Relaxed structures from a DFT study of these cases:
- dicarbonyl(cyclopentadienyl)cobalt adsorbed on a full inhibitor layer of butanethiol (bound by BuSH → C4H9S* + ½ H2; 5.7 per nm²) on bare Ru(0001)
- the reaction [C4H9S]* + CoCp(CO)2 → C5H5* + [C4H9S]Co(CO)2 (CoCp(CO)2 = dicarbonyl(cyclopentadienyl)cobalt) at a full inhibitor layer of butanethiol (bound by BuSH → C4H9S* + ½ H2; 5.7 per nm²) on bare Ru(0001)
- the reaction CoCp(CO)2 → Co(C5H5)(CO)* + CO* (CoCp(CO)2 = dicarbonyl(cyclopentadienyl)cobalt) at a full inhibitor layer of butanethiol (bound by BuSH → C4H9S* + ½ H2; 5.7 per nm²) on bare Ru(0001)
- the reaction CoCp(CO)2 → C7H4CoO2* + H* (by C-H scission; CoCp(CO)2 = dicarbonyl(cyclopentadienyl)cobalt) at a full inhibitor layer of butanethiol (bound by BuSH → C4H9S* + ½ H2; 5.7 per nm²) on bare Ru(0001)
- dicarbonyl(cyclopentadienyl)cobalt adsorbed on a full inhibitor layer of butanethiol (bound by BuSH → C4H9S* + ½ H2; 5.7 per nm²), less one molecule per cell, on bare Ru(0001)
- the reaction CoCp(CO)2 → C7H4CoO2* + H* (by C-H scission; CoCp(CO)2 = dicarbonyl(cyclopentadienyl)cobalt) at a full inhibitor layer of butanethiol (bound by BuSH → C4H9S* + ½ H2; 5.7 per nm²), less one molecule per cell, on bare Ru(0001)
- the reaction [C4H9S]* + CoCp(CO)2 → [C4H9S]Co(C5H5)(CO)* + CO (CoCp(CO)2 = dicarbonyl(cyclopentadienyl)cobalt) at a full inhibitor layer of butanethiol (bound by BuSH → C4H9S* + ½ H2; 5.7 per nm²), less one molecule per cell, on bare Ru(0001)
- the reaction CoCp(CO)2 → Co(C5H5)(CO)* + CO* (CoCp(CO)2 = dicarbonyl(cyclopentadienyl)cobalt) at a full inhibitor layer of butanethiol (bound by BuSH → C4H9S* + ½ H2; 5.7 per nm²), less one molecule per cell, on bare Ru(0001)

They can include metastable forms and reference structures, such as a clean host or a free molecule. Learned potentials proposed many of the starting structures, and made any amorphous part.

A slab (C38CoH77ORu100S8), relaxed in r2SCAN+rVV10 with the first 50 atoms held:
225
Lattice="13.485 0 0 -6.7425 11.6784 0 0 0 30" pbc="T T F"
Ru 0 1.557 6
Ru 2.697 1.557 6
Ru 5.394 1.557 6
Ru 8.091 1.557 6
Ru 10.788 1.557 6
Ru -1.349 3.893 6
Ru 1.348 3.893 6
Ru 4.045 3.893 6
Ru 6.742 3.893 6
Ru 9.439 3.893 6
Ru -2.697 6.229 6
Ru 0 6.229 6
Ru 2.697 6.229 6
Ru 5.394 6.229 6
Ru 8.091 6.229 6
Ru -4.046 8.564 6
Ru -1.349 8.564 6
Ru 1.348 8.564 6
Ru 4.045 8.564 6
Ru 6.742 8.564 6
Ru -5.394 10.9 6
Ru -2.697 10.9 6
Ru 0 10.9 6
Ru 2.697 10.9 6
Ru 5.394 10.9 6
Ru 1.348 0.779 8.126
Ru 4.045 0.779 8.126
Ru 6.742 0.779 8.126
Ru 9.439 0.779 8.126
Ru 12.136 0.779 8.126
Ru 0 3.114 8.126
Ru 2.697 3.114 8.126
Ru 5.394 3.114 8.126
Ru 8.091 3.114 8.126
Ru 10.788 3.114 8.126
Ru -1.349 5.45 8.126
Ru 1.348 5.45 8.126
Ru 4.045 5.45 8.126
Ru 6.742 5.45 8.126
Ru 9.439 5.45 8.126
Ru -2.697 7.786 8.126
Ru 0 7.786 8.126
Ru 2.697 7.786 8.126
Ru 5.394 7.786 8.126
Ru 8.091 7.786 8.126
Ru -4.046 10.121 8.126
Ru -1.349 10.121 8.126
Ru 1.348 10.121 8.126
Ru 4.045 10.121 8.126
Ru 6.742 10.121 8.126
Ru 0.005 1.539 10.241
Ru 2.697 1.56 10.245
Ru 5.396 1.573 10.239
Ru 8.087 1.566 10.228
Ru 10.795 1.56 10.216
Ru 4.057 3.888 10.247
Ru -2.688 6.234 10.245
Ru 0.002 6.216 10.237
Ru 5.404 6.236 10.236
Ru -4.043 8.561 10.232
Ru -1.347 8.551 10.247
Ru 1.349 8.557 10.247
Ru 4.05 8.566 10.234
Ru -5.387 10.901 10.25
Ru -2.702 10.901 10.245
Ru 0.007 10.906 10.239
Ru 2.707 10.906 10.23
Ru -1.364 3.886 10.252
Ru 1.346 3.894 10.257
Ru 6.722 3.883 10.274
Ru 9.435 3.895 10.255
Ru 2.68 6.235 10.253
Ru 8.097 6.235 10.253
Ru 6.741 8.565 10.261
Ru 5.392 10.927 10.281
Ru 4.017 0.75 12.308
Ru 1.389 0.799 12.341
Ru 6.811 0.771 12.291
Ru 9.439 0.773 12.275
Ru 2.672 3.099 12.335
Ru 10.79 3.135 12.314
Ru 0.005 3.167 12.336
Ru 8.09 3.159 12.322
Ru 1.303 5.442 12.34
Ru 4.038 5.449 12.265
Ru 9.429 5.431 12.33
Ru -1.364 5.473 12.278
Ru 6.741 5.483 12.284
Ru -2.699 7.762 12.325
Ru 0.002 7.793 12.326
Ru 2.694 7.766 12.323
Ru 5.414 7.766 12.335
Ru 8.075 7.777 12.325
Ru -1.344 10.107 12.297
Ru 1.344 10.132 12.305
Ru 4.026 10.114 12.311
Ru 6.746 10.122 12.316
Ru -4.03 10.157 12.318
Ru 12.175 0.799 12.514
Ru 5.409 3.159 12.566
C 0.065 0.07 13.929
S 5.446 1.322 13.974
S -4.044 8.544 14.021
S 4.047 8.557 14.029
S 10.612 1.473 14.071
S 3.907 4.142 14.114
S 0.027 9.319 14.061
S 8.733 4.33 14.284
Co 0.465 1.785 14.41
S 0.517 4.179 14.356
O 6.755 10.63 14.483
H -1.341 5.706 14.801
H 7.454 6.205 15.174
H 9.291 0.058 15.439
H 6.627 4.663 15.447
C -0.877 4.872 15.351
H 4.574 6.019 15.421
H 6.349 8.572 15.408
H -1.618 4.076 15.452
C 7.595 5.168 15.488
H 2.823 5.719 15.482
C 3.811 5.261 15.599
H 1.77 0.022 15.728
C 10.224 0.583 15.652
C 5.057 1.322 15.749
H 4.28 11.523 15.741
H 4.204 1.996 15.828
C -3.966 8.13 15.821
H 1.114 8.149 15.806
C 0.219 8.776 15.81
H 4.696 0.307 15.943
H -3.307 7.26 15.872
C 4.263 8.66 15.875
H -0.653 8.148 16.017
H 12.666 0.635 16.131
H 8.508 7.821 16.09
H 3.933 9.664 16.141
C 1.395 0.862 16.292
H 3.556 7.945 16.299
C 5.711 8.399 16.278
C 0.016 1.244 16.431
H 6.53 2.727 16.428
H -2.513 9.614 16.384
H 7.063 1.06 16.478
H 5.817 7.343 16.541
H 1.211 10.528 16.534
H 0.286 6.212 16.57
H -4.184 10.124 16.553
H -0.54 10.61 16.588
C 6.201 1.71 16.66
C -0.32 5.31 16.695
C -3.508 9.277 16.695
H 9.208 2.057 16.831
H 10.947 2.237 16.799
H 9.296 5.413 16.766
C 0.311 9.948 16.765
C 10.147 1.496 16.858
C 3.961 4.558 16.927
C 8.269 5.045 16.851
H 3.296 3.691 16.959
H 4.987 4.189 17.033
H 8.364 3.983 17.104
H 0.355 4.53 17.058
H 6.022 10.329 17.164
C 2.119 1.56 17.281
H -2.044 6.382 17.42
C 6.194 9.281 17.428
H 3.17 1.443 17.485
C -0.046 2.186 17.495
H 7.281 9.19 17.502
C -1.411 5.543 17.732
H 7.472 6.834 17.738
H -0.933 2.69 17.845
H -2.072 4.668 17.759
C 1.235 2.362 18.015
H 2.558 5.73 18.045
C 7.575 5.776 17.993
H 4.17 6.426 17.996
H 11.142 0.068 18.122
C 5.759 1.609 18.119
H 6.555 5.396 18.116
C 3.624 5.481 18.096
H 1.68 7.826 18.067
C 10.258 0.713 18.167
C -3.504 8.89 18.176
C 0.334 9.529 18.235
H 9.394 0.043 18.256
H 5.377 0.6 18.302
H 4.917 2.284 18.288
H -2.728 8.14 18.364
H -4.454 8.401 18.419
H 2.478 9.361 18.398
H -0.556 8.929 18.453
C 1.591 8.764 18.619
H 1.501 3.03 18.824
C 5.57 8.96 18.778
H 4.482 9.053 18.752
H 7.26 2.929 18.937
H 0.254 10.429 18.854
H -2.344 10.565 18.909
H -4.085 10.84 18.92
H 7.694 1.222 19.004
C 6.866 1.925 19.107
C -0.848 5.801 19.123
H -0.185 6.669 19.126
H 5.801 7.936 19.088
C -3.31 10.089 19.092
H 9.355 6.06 19.191
C 8.346 5.656 19.301
C 10.357 1.609 19.397
H 11.33 2.101 19.44
H 9.591 2.386 19.388
C 3.939 4.857 19.45
H 5.007 4.642 19.547
H -0.265 4.942 19.465
H 3.404 3.914 19.584
H 8.445 4.614 19.615
H 5.939 9.635 19.553
H 1.607 8.521 19.684
H -1.639 5.981 19.854
H 6.51 1.876 20.138
H 7.853 6.201 20.109
H -3.339 9.796 20.143
H 10.238 1.034 20.317
H 3.658 5.521 20.269

A slab (C38CoH77ORu100S8, net moment 2.4 μB), relaxed in r2SCAN+rVV10 with the first 50 atoms held:
225
Lattice="13.485 0 0 -6.7425 11.6784 0 0 0 30" pbc="T T F"
Ru 0 1.557 6
Ru 2.697 1.557 6
Ru 5.394 1.557 6
Ru 8.091 1.557 6
Ru 10.788 1.557 6
Ru -1.349 3.893 6
Ru 1.348 3.893 6
Ru 4.045 3.893 6
Ru 6.742 3.893 6
Ru 9.439 3.893 6
Ru -2.697 6.229 6
Ru 0 6.229 6
Ru 2.697 6.229 6
Ru 5.394 6.229 6
Ru 8.091 6.229 6
Ru -4.046 8.564 6
Ru -1.349 8.564 6
Ru 1.348 8.564 6
Ru 4.045 8.564 6
Ru 6.742 8.564 6
Ru -5.394 10.9 6
Ru -2.697 10.9 6
Ru 0 10.9 6
Ru 2.697 10.9 6
Ru 5.394 10.9 6
Ru 1.348 0.779 8.126
Ru 4.045 0.779 8.126
Ru 6.742 0.779 8.126
Ru 9.439 0.779 8.126
Ru 12.136 0.779 8.126
Ru 0 3.114 8.126
Ru 2.697 3.114 8.126
Ru 5.394 3.114 8.126
Ru 8.091 3.114 8.126
Ru 10.788 3.114 8.126
Ru -1.349 5.45 8.126
Ru 1.348 5.45 8.126
Ru 4.045 5.45 8.126
Ru 6.742 5.45 8.126
Ru 9.439 5.45 8.126
Ru -2.697 7.786 8.126
Ru 0 7.786 8.126
Ru 2.697 7.786 8.126
Ru 5.394 7.786 8.126
Ru 8.091 7.786 8.126
Ru -4.046 10.121 8.126
Ru -1.349 10.121 8.126
Ru 1.348 10.121 8.126
Ru 4.045 10.121 8.126
Ru 6.742 10.121 8.126
Ru 5.393 1.573 10.244
Ru 8.086 1.563 10.235
Ru 10.786 1.559 10.211
Ru 4.06 3.891 10.232
Ru -2.686 6.234 10.244
Ru -0.003 6.22 10.228
Ru 2.689 6.239 10.241
Ru 5.405 6.233 10.233
Ru -4.044 8.563 10.232
Ru -1.349 8.554 10.244
Ru 1.351 8.559 10.247
Ru 4.05 8.564 10.227
Ru 6.744 8.552 10.239
Ru -2.709 10.906 10.248
Ru 0.006 10.907 10.238
Ru 2.703 10.909 10.232
Ru 0.006 1.546 10.26
Ru 2.694 1.567 10.251
Ru -1.364 3.881 10.252
Ru 1.355 3.886 10.259
Ru 6.724 3.879 10.275
Ru 9.438 3.89 10.26
Ru 8.099 6.23 10.251
Ru -5.385 10.907 10.253
Ru 5.394 10.913 10.265
Ru 4.012 0.749 12.319
Ru 6.798 0.769 12.295
Ru 9.433 0.765 12.297
Ru 10.804 3.119 12.318
Ru 8.092 3.155 12.328
Ru 4.04 5.442 12.262
Ru 9.436 5.423 12.327
Ru -1.357 5.469 12.279
Ru 1.305 5.484 12.315
Ru 6.741 5.479 12.282
Ru -2.703 7.764 12.323
Ru -0.004 7.799 12.322
Ru 2.697 7.765 12.321
Ru 5.415 7.761 12.328
Ru 8.072 7.77 12.321
Ru -1.35 10.111 12.295
Ru 1.341 10.133 12.306
Ru 4.027 10.106 12.303
Ru 6.739 10.096 12.29
Ru -4.031 10.15 12.326
Ru 1.327 0.789 12.422
Ru 2.669 3.113 12.361
Ru 0.017 3.163 12.352
Ru 12.157 0.753 12.457
Ru 5.407 3.156 12.564
C -6.684 11.652 13.777
S 5.444 1.327 13.984
S -4.049 8.544 14.018
S 4.069 8.563 14.027
S 10.674 1.465 14.066
S 3.909 4.147 14.127
S 0.023 9.322 14.057
S 8.763 4.322 14.284
S 0.483 4.442 14.272
Co 1.342 2.346 14.531
O 6.728 10.999 14.794
H -1.382 5.844 14.942
H 7.501 6.216 15.156
C -0.856 5.002 15.412
H 4.569 6.026 15.426
H 6.418 8.729 15.376
H -1.555 4.165 15.49
H 6.668 4.684 15.465
C 7.641 5.184 15.486
H 2.816 5.743 15.484
H 1.956 0.345 15.632
C 3.798 5.276 15.607
H 2.946 11.675 15.633
C 10.551 0.661 15.731
H 11.461 0.06 15.809
C 5.13 1.347 15.774
H -0.508 1.442 15.829
C -3.938 8.178 15.825
H 1.142 8.178 15.8
C 0.249 8.808 15.81
H 4.276 2.013 15.9
H -3.235 7.344 15.891
C 4.335 8.751 15.86
H 4.784 0.331 15.989
H -0.622 8.188 16.046
H 8.555 7.822 16.108
H 4.027 9.773 16.08
C 5.788 8.499 16.24
C 1.666 1.133 16.32
H 3.635 8.063 16.338
H -2.563 9.75 16.341
H 7.174 1.109 16.401
H 6.614 2.767 16.392
H 5.917 7.432 16.448
C 0.336 1.661 16.464
H 1.257 10.572 16.485
C 6.312 1.743 16.63
H -4.257 10.164 16.57
H -0.493 10.653 16.572
H 0.36 6.273 16.654
C -3.527 9.356 16.683
C 0.362 9.995 16.744
H 9.439 2.126 16.842
H 11.169 2.409 16.816
C 8.326 5.079 16.844
C -0.24 5.363 16.752
H 9.346 5.469 16.753
C 10.41 1.625 16.892
C 3.947 4.577 16.936
H 3.26 3.726 17
H 4.964 4.179 17.028
H 8.446 4.02 17.098
H 0.444 4.562 17.051
H 6.111 10.395 17.193
C 6.262 9.337 17.428
C 2.361 1.448 17.519
H 7.345 9.221 17.518
H -1.967 6.369 17.555
C 0.265 2.298 17.712
H 7.486 6.851 17.727
H 3.365 1.142 17.758
C -1.299 5.546 17.832
H -1.932 4.651 17.868
C 7.616 5.796 17.985
H 4.234 6.458 17.964
C 5.939 1.627 18.107
H -0.597 2.809 18.11
H 6.606 5.391 18.107
C 3.665 5.53 18.097
H 2.605 5.808 18.067
H 1.77 7.905 18.056
H 11.508 0.332 18.211
C 10.565 0.888 18.223
C -3.443 8.934 18.152
C 0.41 9.598 18.22
H 9.765 0.14 18.309
H 5.564 0.615 18.296
H 5.105 2.3 18.323
H -2.632 8.208 18.275
C 1.503 2.15 18.364
H -4.361 8.4 18.421
H 2.555 9.453 18.354
H -0.473 8.995 18.46
C 1.678 8.85 18.596
H 4.528 9.105 18.725
C 5.612 8.985 18.759
H 0.333 10.506 18.827
H 7.917 1.223 18.876
H 7.478 2.93 18.873
H -2.329 10.645 18.877
C 7.095 1.921 19.041
H 5.816 7.948 19.04
H -4.075 10.81 19.032
C -3.248 10.101 19.107
C -0.692 5.802 19.204
H 9.391 6.116 19.184
H -0.079 6.707 19.201
C 8.387 5.699 19.295
C 10.546 1.813 19.435
H 1.742 2.521 19.352
H 9.703 2.504 19.4
H 11.458 2.408 19.486
H 5.058 4.683 19.532
C 3.993 4.92 19.453
H -0.048 4.97 19.5
H 3.437 3.994 19.604
H 8.501 4.662 19.62
H 5.988 9.628 19.559
H 1.713 8.622 19.663
H -1.462 5.922 19.969
H 6.797 1.849 20.089
H 7.885 6.245 20.097
H -3.178 9.756 20.141
H 3.744 5.603 20.267
H 10.475 1.245 20.365
